Relaxed structures from a DFT study of these cases:
- interstitial Cl in Al8Mo3 (C2/m)
- Cl on Al's site in Al8Mo3 (C2/m)
- off-center Cl on Mo's site in Al8Mo3 (C2/m)

They can include metastable forms and reference structures, such as a clean host or a free molecule. Learned potentials proposed many of the starting structures, and made any amorphous part.

A periodic cell (Al159ClMo60), relaxed in r2SCAN:
220
Lattice="-6.4852 9.0841 9.8463 6.4852 9.0841 -9.8463 -11.8624 9.0841 -9.8419" pbc="T T T"
Mo -6.888 18.162 -16.345
Al -5.036 16.347 -15.179
Al -3.031 14.535 -14.353
Al -7.612 16.353 -14.357
Al -7.61 19.975 -14.358
Mo -1.174 12.722 -13.198
Mo -5.758 14.535 -13.195
Mo -5.753 18.165 -13.198
Al -3.871 12.718 -12.576
Al -8.455 14.543 -12.573
Al -3.87 16.351 -12.579
Al -8.456 18.165 -12.578
Al -8.453 21.782 -12.57
Al -1.989 10.898 -11.62
Al -6.566 12.721 -11.608
Al -1.986 14.536 -11.606
Al -6.573 16.352 -11.611
Al -6.574 19.979 -11.612
Al -4.606 10.897 -10.735
Al -9.19 12.724 -10.729
Al -0.023 12.717 -10.734
Al -4.604 14.534 -10.729
Al -9.191 16.355 -10.725
Al -4.603 18.168 -10.729
Al -9.19 19.974 -10.725
Al -9.176 23.585 -10.723
Mo -7.285 10.896 -9.855
Mo 1.9 10.898 -9.857
Mo -2.691 12.71 -9.849
Mo -7.27 14.535 -9.837
Mo -11.863 16.354 -9.833
Mo -2.68 16.353 -9.821
Mo -7.268 18.164 -9.834
Mo -11.865 19.975 -9.832
Mo -7.269 21.795 -9.837
Mo -11.859 23.599 -9.824
Al -5.359 9.081 -8.959
Al 3.817 9.07 -8.978
Al -9.946 10.899 -8.959
Al -0.769 10.883 -8.968
Al -5.36 12.709 -8.958
Al -9.945 14.537 -8.951
Al -0.763 14.512 -8.963
Al -5.355 16.352 -8.95
Al -5.365 19.991 -8.962
Al -9.937 25.424 -8.951
Al -9.948 18.166 -8.948
Al -9.947 21.79 -8.946
Al -7.973 9.082 -8.072
Al 1.2 9.078 -8.083
Al -12.557 10.895 -8.081
Al -3.39 10.892 -8.079
Al -7.979 12.713 -8.076
Al 1.196 12.699 -8.089
Al -12.564 14.534 -8.068
Al -3.416 14.522 -8.085
Al -7.982 16.349 -8.074
Al -12.566 18.166 -8.06
Al -3.414 18.18 -8.089
Al -7.985 19.983 -8.073
Al -12.569 21.793 -8.065
Al -7.98 23.616 -8.075
Al -12.561 25.432 -8.08
Al -1.508 16.314 -7.158
Al -6.095 7.267 -7.11
Al 3.085 7.268 -7.118
Al -10.677 9.08 -7.105
Al -1.505 9.081 -7.109
Al -6.095 10.895 -7.108
Al 3.087 10.887 -7.122
Al -10.679 12.715 -7.108
Al -1.498 12.687 -7.14
Al -6.09 14.529 -7.107
Al -10.681 16.348 -7.106
Al -6.098 18.172 -7.116
Al -10.683 19.981 -7.103
Al -6.103 21.814 -7.118
Al -10.683 23.613 -7.11
Mo -8.795 7.266 -6.49
Mo 0.382 7.264 -6.493
Mo -4.209 9.082 -6.491
Mo -8.793 10.897 -6.492
Mo 0.385 10.881 -6.497
Mo -13.372 12.706 -6.492
Mo -4.205 12.711 -6.49
Mo -8.786 14.533 -6.488
Mo 0.403 14.469 -6.525
Mo -13.388 16.345 -6.479
Mo -8.789 18.165 -6.484
Mo -13.395 19.982 -6.475
Mo -4.22 20.004 -6.496
Mo -8.795 21.8 -6.484
Mo -13.38 23.618 -6.486
Mo -4.165 16.366 -6.445
Al -2.337 14.449 -5.374
Al -2.469 18.304 -5.406
Al -6.94 5.457 -5.33
Al 2.239 5.463 -5.336
Al -2.352 7.269 -5.331
Al -6.936 9.081 -5.329
Al 2.239 9.08 -5.338
Al -11.519 10.897 -5.333
Al -2.342 10.899 -5.331
Al -6.934 12.711 -5.331
Al 2.248 12.694 -5.341
Al -11.52 14.53 -5.33
Al -6.942 16.346 -5.333
Al -11.524 18.164 -5.33
Al -6.947 20.003 -5.338
Al -11.523 21.803 -5.328
Al -0.345 5.459 -4.509
Al -4.929 7.271 -4.507
Al -9.513 9.083 -4.507
Al -0.336 9.08 -4.512
Al -4.926 10.893 -4.507
Al -9.511 12.714 -4.51
Al -0.324 12.723 -4.524
Al -14.091 14.502 -4.503
Al -4.919 14.507 -4.507
Al -9.516 16.348 -4.508
Al -14.101 18.163 -4.504
Al -4.977 18.213 -4.51
Al -9.518 19.985 -4.508
Al -14.099 21.817 -4.506
Al -4.943 21.817 -4.51
Cl -0.461 16.963 -4.45
Mo 1.511 3.644 -3.353
Mo -3.074 5.459 -3.351
Mo 1.519 7.266 -3.353
Mo -7.654 10.899 -3.35
Mo 1.522 10.887 -3.353
Mo -12.236 12.71 -3.353
Mo -3.075 12.71 -3.36
Mo -7.651 14.534 -3.358
Mo -12.251 16.351 -3.352
Mo -3.098 16.381 -3.396
Mo -7.649 18.169 -3.359
Mo -12.252 19.983 -3.352
Mo -3.067 19.995 -3.358
Mo -7.659 7.269 -3.346
Mo -3.073 9.084 -3.348
Mo 1.557 14.488 -3.331
Al -1.138 14.532 -2.762
Al -1.19 3.671 -2.692
Al -5.774 5.46 -2.725
Al -1.184 7.272 -2.73
Al -5.771 9.084 -2.726
Al -10.352 10.899 -2.732
Al -1.18 10.901 -2.742
Al -5.764 12.713 -2.725
Al -10.354 14.531 -2.734
Al -14.94 16.329 -2.731
Al -5.763 16.343 -2.743
Al -10.359 18.166 -2.734
Al -14.938 19.997 -2.738
Al -5.779 20.001 -2.719
Al -1.249 18.261 -2.595
Al 0.73 1.821 -1.774
Al -3.899 3.65 -1.769
Al 0.707 5.464 -1.759
Al -3.888 7.274 -1.758
Al -8.474 9.085 -1.762
Al 0.7 9.081 -1.766
Al -3.882 10.902 -1.761
Al -8.468 12.719 -1.77
Al 0.707 12.694 -1.755
Al -13.049 14.525 -1.765
Al -3.871 14.54 -1.788
Al -8.475 16.351 -1.778
Al -13.053 18.165 -1.766
Al -3.904 18.171 -1.776
Al 0.787 16.298 -1.703
Al -1.934 1.87 -0.852
Al -1.925 5.47 -0.874
Al -6.502 7.27 -0.873
Al -1.918 9.086 -0.881
Al -6.5 10.902 -0.88
Al -11.087 12.718 -0.888
Al -1.914 12.721 -0.894
Al -6.496 14.542 -0.894
Al -1.904 16.322 -0.916
Al -11.091 16.351 -0.89
Al -15.672 18.167 -0.889
Al -6.504 18.16 -0.895
Mo 0 3.637 -0.005
Mo -4.586 5.455 0.001
Mo -4.592 9.086 0.025
Mo -9.166 10.906 0.011
Mo -4.586 12.724 0
Mo -9.171 14.539 -0.005
Mo -13.765 16.351 -0.003
Mo -4.582 16.351 -0.009
Mo -9.175 18.165 -0.007
Mo -0.009 18.163 -0.039
Al -2.672 3.643 0.895
Al -2.679 7.275 0.902
Al -7.254 9.092 0.894
Al -2.673 10.899 0.892
Al -7.252 12.737 0.877
Al -11.846 14.539 0.885
Al -2.667 14.536 0.881
Al -7.256 16.354 0.883
Al -5.299 7.257 1.802
Al -5.286 10.919 1.778
Al -9.887 12.735 1.757
Al -5.285 14.544 1.762
Al -9.877 16.354 1.767
Al -3.403 5.426 2.711
Al -7.99 10.941 2.702
Al -3.404 12.732 2.723
Al -7.994 14.548 2.724
Al -3.409 9.081 2.757
Mo -6.122 9.079 3.415
Mo -6.107 12.733 3.356
Mo -10.695 14.539 3.356
Al -4.224 7.159 4.505
Al -4.245 10.95 4.514
Al -8.858 12.758 4.504
Al -6.849 11.043 5.34
Mo -5.022 9.051 6.441

A periodic cell (Al160ClMo59), relaxed in r2SCAN:
220
Lattice="-6.4852 9.0841 9.8463 6.4852 9.0841 -9.8463 -11.8624 9.0841 -9.8419" pbc="T T T"
Mo -6.914 18.168 -16.306
Al -5.072 16.289 -15.143
Al -3.022 14.523 -14.345
Al -7.637 16.352 -14.35
Al -7.637 19.985 -14.35
Mo -1.171 12.717 -13.196
Mo -5.764 14.529 -13.19
Mo -5.756 18.168 -13.201
Al -3.869 12.715 -12.572
Al -8.46 14.541 -12.583
Al -3.873 16.342 -12.564
Al -8.463 18.168 -12.569
Al -8.46 21.795 -12.583
Al -1.979 10.9 -11.608
Al -6.573 12.714 -11.608
Al -1.981 14.531 -11.607
Al -6.577 16.353 -11.612
Al -6.577 19.983 -11.612
Al -9.203 12.725 -10.78
Al -9.203 23.611 -10.78
Al -4.599 10.906 -10.731
Al -0.018 12.714 -10.732
Al -4.608 14.533 -10.729
Al -9.198 16.345 -10.728
Al -4.608 18.168 -10.734
Al -9.198 19.992 -10.728
Mo -2.693 9.084 -9.843
Mo -7.298 10.896 -9.845
Mo 1.89 10.903 -9.845
Mo -2.694 12.716 -9.842
Mo -7.274 14.534 -9.847
Mo -2.691 16.351 -9.848
Mo -7.276 18.168 -9.845
Mo -7.274 21.802 -9.847
Cl -10.937 9.084 -9.455
Al -5.359 9.084 -8.953
Al -0.771 10.897 -8.957
Al -5.349 12.721 -8.958
Al -9.936 14.511 -8.952
Al -0.773 14.532 -8.961
Al -5.36 16.354 -8.96
Al -9.945 18.168 -8.959
Al -5.36 19.982 -8.96
Al -9.936 21.826 -8.952
Al 3.811 9.084 -8.94
Al -9.867 11.102 -8.901
Al -9.867 25.234 -8.901
Al -7.973 9.084 -8.063
Al 1.203 9.084 -8.07
Al -12.593 10.877 -8.093
Al -3.388 10.9 -8.073
Al 1.193 12.715 -8.081
Al -12.571 14.539 -8.075
Al -3.389 14.537 -8.075
Al -7.983 16.352 -8.079
Al -12.565 18.168 -8.078
Al -3.395 18.168 -8.082
Al -7.983 19.984 -8.079
Al -12.571 21.797 -8.075
Al -12.593 25.46 -8.093
Al -7.892 12.748 -8.027
Al -7.892 23.589 -8.027
Al -6.085 7.274 -7.098
Al 3.074 7.263 -7.101
Al -1.507 9.084 -7.112
Al -6.085 10.894 -7.098
Al 3.074 10.906 -7.101
Al -10.706 12.745 -7.067
Al -1.508 12.716 -7.116
Al -6.08 14.554 -7.101
Al -1.507 16.349 -7.119
Al -10.678 16.35 -7.12
Al -6.094 18.168 -7.11
Al -10.678 19.986 -7.12
Al -6.08 21.782 -7.101
Al -10.706 23.591 -7.067
Al -10.688 9.084 -6.868
Mo -8.795 7.259 -6.494
Mo 0.374 7.266 -6.492
Mo -4.209 9.084 -6.489
Mo -8.795 10.909 -6.494
Mo 0.374 10.902 -6.492
Mo -13.387 12.725 -6.481
Mo -4.209 12.718 -6.491
Mo -8.788 14.542 -6.479
Mo 0.38 14.532 -6.499
Mo -13.378 16.353 -6.492
Mo -4.202 16.354 -6.489
Mo -8.791 18.168 -6.489
Mo -13.378 19.984 -6.492
Mo -4.202 19.982 -6.489
Mo -8.788 21.794 -6.479
Mo -13.387 23.612 -6.481
Al -6.926 5.439 -5.322
Al 2.229 5.447 -5.338
Al -2.35 7.268 -5.334
Al -6.931 9.084 -5.323
Al 2.232 9.084 -5.336
Al -2.35 10.901 -5.334
Al -11.558 10.963 -5.297
Al -6.926 12.729 -5.322
Al 2.229 12.721 -5.338
Al -2.354 14.53 -5.337
Al -11.525 14.557 -5.321
Al -6.938 16.356 -5.328
Al -11.519 18.168 -5.339
Al -2.348 18.168 -5.347
Al -6.938 19.98 -5.328
Al -11.525 21.78 -5.321
Al -0.347 5.456 -4.517
Al -4.927 7.264 -4.504
Al -9.5 9.084 -4.458
Al -0.343 9.084 -4.512
Al -4.927 10.904 -4.504
Al -9.507 12.729 -4.499
Al -0.347 12.713 -4.517
Al -14.101 14.515 -4.524
Al -4.927 14.538 -4.503
Al -0.331 16.319 -4.535
Al -9.512 16.354 -4.508
Al -14.097 18.168 -4.513
Al -4.926 18.168 -4.507
Al -9.512 19.983 -4.508
Al -14.101 21.821 -4.524
Al -4.927 21.799 -4.503
Mo 1.51 3.643 -3.377
Mo -3.078 5.453 -3.358
Mo -7.662 7.266 -3.357
Mo 1.512 7.271 -3.357
Mo -3.076 9.084 -3.356
Mo -7.662 10.902 -3.357
Mo 1.512 10.897 -3.357
Mo -3.078 12.716 -3.358
Mo 1.51 14.526 -3.377
Mo -12.239 16.346 -3.355
Mo -3.073 16.353 -3.356
Mo -7.655 18.168 -3.35
Mo -12.239 19.99 -3.355
Mo -3.073 19.984 -3.356
Mo -12.249 12.723 -3.343
Mo -7.657 14.535 -3.349
Al -14.94 16.324 -2.784
Al -1.182 18.168 -2.814
Al -14.94 20.012 -2.784
Al -1.186 3.64 -2.738
Al -5.768 5.447 -2.725
Al -1.187 7.269 -2.736
Al -5.769 9.084 -2.729
Al -10.358 10.911 -2.718
Al -1.187 10.899 -2.736
Al -5.768 12.722 -2.725
Al -10.354 14.537 -2.725
Al -1.186 14.528 -2.738
Al -5.763 16.36 -2.725
Al -10.348 18.168 -2.735
Al -5.763 19.977 -2.725
Al 0.671 1.789 -1.794
Al -3.871 3.632 -1.76
Al 0.694 5.456 -1.781
Al -3.882 7.267 -1.766
Al -8.463 9.084 -1.757
Al 0.702 9.084 -1.766
Al -3.882 10.901 -1.766
Al -8.467 12.721 -1.761
Al 0.694 12.712 -1.781
Al -13.058 14.538 -1.762
Al -3.871 14.536 -1.76
Al -8.464 16.353 -1.762
Al 0.671 16.38 -1.794
Al -12.978 18.168 -1.76
Al -3.809 18.168 -1.723
Al -15.545 18.168 -1.028
Al -1.91 1.817 -0.88
Al -1.921 5.451 -0.89
Al -6.504 7.266 -0.886
Al -1.917 9.084 -0.889
Al -6.504 10.902 -0.886
Al -11.093 12.719 -0.882
Al -1.921 12.717 -0.89
Al -6.503 14.538 -0.886
Al -11.084 16.347 -0.885
Al -1.91 16.351 -0.88
Al -6.497 18.168 -0.888
Mo -0.002 3.646 -0.004
Mo -4.592 5.452 -0.002
Mo 0.001 7.263 -0.001
Mo -4.589 9.084 -0.003
Mo -9.176 10.901 -0.001
Mo 0.001 10.905 -0.001
Mo -4.592 12.716 -0.002
Mo -9.179 14.536 0.004
Mo -0.002 14.522 -0.004
Mo -4.595 16.349 0.001
Mo -13.783 16.356 0.001
Al -2.669 3.635 0.888
Al -2.67 7.268 0.885
Al -7.257 9.084 0.887
Al -2.67 10.9 0.885
Al -7.258 12.72 0.885
Al -11.834 14.532 0.889
Al -2.669 14.533 0.888
Al -7.256 16.355 0.889
Al -5.291 7.268 1.764
Al -5.291 10.9 1.764
Al -9.874 12.716 1.771
Al -5.292 14.538 1.765
Al -9.873 16.352 1.774
Al -3.407 5.451 2.724
Al -3.405 9.084 2.729
Al -7.992 10.903 2.727
Al -3.407 12.717 2.724
Al -7.993 14.536 2.731
Mo -6.108 9.084 3.35
Mo -6.106 12.72 3.347
Mo -10.694 14.534 3.355
Al -4.241 7.263 4.492
Al -4.241 10.905 4.492
Al -8.839 12.722 4.51
Al -6.816 10.933 5.311
Mo -4.938 9.084 6.452

A periodic cell (Al160ClMo59), relaxed in r2SCAN:
220
Lattice="-6.4852 9.0841 9.8463 6.4852 9.0841 -9.8463 -11.8624 9.0841 -9.8419" pbc="T T T"
Mo -6.893 18.169 -16.331
Al -5.035 16.351 -15.179
Al -3.029 14.535 -14.355
Al -7.613 16.351 -14.356
Al -7.616 19.982 -14.352
Mo -1.179 12.723 -13.194
Mo -5.757 14.535 -13.197
Mo -5.757 18.168 -13.197
Al -3.872 12.718 -12.579
Al -8.455 14.538 -12.578
Al -3.871 16.351 -12.582
Al -8.455 18.165 -12.578
Al -8.457 21.797 -12.569
Al -1.991 10.897 -11.616
Al -6.571 12.719 -11.612
Al -1.991 14.536 -11.616
Al -6.576 16.351 -11.616
Al -6.571 19.984 -11.612
Al -4.608 10.894 -10.735
Al -9.187 12.725 -10.725
Al -0.022 12.728 -10.726
Al -4.605 14.534 -10.735
Al -9.191 16.351 -10.73
Al -4.605 18.169 -10.735
Al -9.187 19.977 -10.725
Al -9.197 23.628 -10.725
Mo 1.906 10.879 -9.874
Mo -11.854 9.095 -9.833
Mo -7.276 10.9 -9.844
Mo -11.859 12.73 -9.832
Mo -2.685 12.712 -9.841
Mo -7.27 14.536 -9.839
Mo -11.861 16.351 -9.835
Mo -2.684 16.351 -9.841
Mo -7.27 18.167 -9.839
Mo -11.859 19.973 -9.832
Mo -7.276 21.803 -9.844
Mo -11.854 23.608 -9.833
Al -5.363 9.073 -8.96
Al 3.809 9.084 -8.964
Al -9.943 10.904 -8.95
Al -0.759 10.853 -8.993
Al -5.362 12.712 -8.966
Al -9.948 14.537 -8.951
Al -0.769 14.541 -8.97
Al -5.359 16.351 -8.968
Al -9.948 18.166 -8.951
Al -5.362 19.991 -8.966
Al -9.943 21.799 -8.95
Al -9.945 25.435 -8.948
Al -7.981 9.082 -8.072
Al 1.205 9.077 -8.086
Al -12.565 10.903 -8.069
Al -3.409 10.881 -8.095
Al -7.986 12.717 -8.08
Al 1.207 12.699 -8.094
Al -12.565 14.538 -8.066
Al -3.4 14.534 -8.087
Al -7.989 16.351 -8.084
Al -12.565 18.165 -8.066
Al -3.4 18.169 -8.087
Al -7.986 19.986 -8.08
Al -12.565 21.8 -8.069
Al -7.981 23.621 -8.072
Al -12.578 25.435 -8.077
Al -1.478 12.643 -7.234
Al -1.492 16.351 -7.152
Al -6.096 7.267 -7.102
Al 3.086 7.267 -7.117
Al -10.682 9.084 -7.108
Al -1.508 9.082 -7.11
Al -6.094 10.89 -7.121
Al 3.084 10.893 -7.114
Al -10.68 12.719 -7.108
Al -6.099 14.531 -7.135
Al -10.678 16.351 -7.108
Al -6.099 18.171 -7.135
Al -10.68 19.983 -7.108
Al -6.094 21.813 -7.121
Al -10.682 23.619 -7.108
Mo -8.793 7.267 -6.486
Mo 0.382 7.267 -6.493
Mo -4.207 9.084 -6.489
Mo -8.789 10.905 -6.485
Mo 0.389 10.89 -6.501
Mo -13.383 12.719 -6.484
Mo -4.202 12.712 -6.499
Mo -8.786 14.538 -6.487
Mo 0.357 14.516 -6.493
Mo -13.391 16.351 -6.48
Mo -4.206 16.351 -6.468
Mo -8.786 18.165 -6.487
Mo -13.383 19.984 -6.484
Mo -4.202 19.991 -6.499
Mo -8.789 21.798 -6.485
Mo -13.378 23.618 -6.484
Al -2.291 14.235 -5.412
Al -2.291 18.467 -5.412
Al -6.933 5.449 -5.328
Al 2.241 5.458 -5.337
Al -2.347 7.267 -5.333
Al -6.933 9.086 -5.328
Al 2.241 9.077 -5.337
Al -11.524 10.899 -5.332
Al -2.344 10.905 -5.336
Al -6.969 12.684 -5.339
Al 2.246 12.71 -5.339
Al -11.523 14.536 -5.33
Al -6.917 16.351 -5.332
Al -11.523 18.167 -5.33
Al -6.969 20.018 -5.339
Al -11.524 21.804 -5.332
Al -0.138 16.351 -4.552
Al -0.339 5.447 -4.513
Al -4.925 7.267 -4.508
Al -9.515 9.084 -4.508
Al -0.339 9.087 -4.513
Al -4.931 10.903 -4.502
Al -9.526 12.718 -4.504
Al -0.308 12.664 -4.5
Al -5.025 14.386 -4.534
Al -14.091 14.524 -4.5
Al -9.519 16.351 -4.517
Al -14.091 18.179 -4.5
Al -5.025 18.317 -4.534
Al -9.526 19.985 -4.504
Al -14.101 21.805 -4.506
Al -4.931 21.799 -4.502
Cl -2.763 16.351 -4.395
Mo 1.521 3.637 -3.353
Mo -3.068 5.449 -3.353
Mo -7.657 7.267 -3.352
Mo 1.519 7.267 -3.354
Mo -3.068 9.086 -3.353
Mo 1.521 10.898 -3.353
Mo -12.246 12.719 -3.353
Mo -7.661 14.526 -3.363
Mo 1.497 14.542 -3.353
Mo -12.248 16.351 -3.353
Mo -7.661 18.177 -3.363
Mo -12.246 19.984 -3.353
Mo -7.664 10.896 -3.348
Mo -3.073 12.696 -3.335
Mo -3.073 20.006 -3.335
Al -1.177 3.644 -2.711
Al -5.77 5.45 -2.734
Al -1.18 7.267 -2.737
Al -5.77 9.084 -2.734
Al -10.358 10.901 -2.733
Al -1.177 10.891 -2.711
Al -5.769 12.694 -2.671
Al -10.358 14.537 -2.731
Al -1.151 14.459 -2.655
Al -14.945 16.351 -2.72
Al -5.841 16.351 -2.743
Al -10.358 18.166 -2.731
Al -1.151 18.244 -2.655
Al -14.942 19.989 -2.722
Al -5.769 20.008 -2.671
Al -3.832 14.671 -1.896
Al -3.832 18.032 -1.896
Al -3.879 3.644 -1.755
Al 0.705 5.455 -1.765
Al -3.883 7.267 -1.769
Al -8.477 9.083 -1.77
Al 0.705 9.079 -1.765
Al -3.879 10.89 -1.755
Al -8.476 12.721 -1.77
Al -13.058 14.535 -1.764
Al -8.471 16.351 -1.767
Al 0.616 16.351 -1.789
Al -13.058 18.168 -1.764
Al 0.727 1.834 -1.741
Al 0.727 12.7 -1.741
Al -1.929 1.83 -0.865
Al -1.915 5.459 -0.882
Al -6.5 7.267 -0.893
Al -1.915 9.075 -0.882
Al -6.507 10.89 -0.88
Al -11.093 12.724 -0.889
Al -1.929 12.704 -0.865
Al -6.482 14.554 -0.9
Al -11.092 16.351 -0.891
Al -1.899 16.351 -0.856
Al -6.482 18.149 -0.9
Al -15.682 18.159 -0.878
Mo -4.588 5.455 0.007
Mo -4.588 9.079 0.007
Mo -9.17 10.906 0.005
Mo -4.58 12.739 -0.028
Mo -9.178 14.541 -0.004
Mo -13.77 16.351 -0.001
Mo -4.585 16.351 -0.009
Mo -9.178 18.161 -0.004
Al -2.668 3.637 0.889
Al -2.671 7.267 0.892
Al -7.254 9.077 0.876
Al -2.668 10.898 0.889
Al -7.244 12.766 0.854
Al -11.848 14.545 0.887
Al -2.676 14.534 0.882
Al -7.259 16.351 0.887
Al -5.281 7.267 1.782
Al -5.278 10.92 1.752
Al -9.894 12.738 1.751
Al -5.28 14.542 1.761
Al -9.875 16.351 1.773
Al -7.963 10.976 2.613
Al -3.406 5.436 2.721
Al -3.406 9.098 2.721
Al -3.402 12.725 2.733
Al -7.993 14.537 2.736
Mo -6.096 12.728 3.345
Mo -6.129 9.103 3.353
Mo -10.692 14.535 3.358
Al -4.164 7.267 4.492
Al -4.239 10.908 4.507
Al -8.829 12.713 4.51
Al -6.793 10.955 5.347
Mo -4.988 9.077 6.493
